Relaxed crystal structures

RuSi4P4 (P1), relaxed in r2SCAN+rVV10:
{"group": "P1", "cell": {"a": 4.942, "b": 5.642, "c": 6.168, "alpha": 85.48, "beta": 68.25, "gamma": 70.65}, "sites": [["Ru", "1a", 0, 0, 0], ["Si", "1a", 0.2376, 0.3453, 0.433], ["Si", "1a", 0.3592, 0.5962, 0.8814], ["Si", "1a", 0.6712, 0.7766, 0.2266], ["Si", "1a", 0.8449, 0.9736, 0.6902], ["P", "1a", 0.1607, 0.0176, 0.3196], ["P", "1a", 0.342, 0.2291, 0.7594], ["P", "1a", 0.6217, 0.4127, 0.1232], ["P", "1a", 0.7671, 0.644, 0.5644]]}
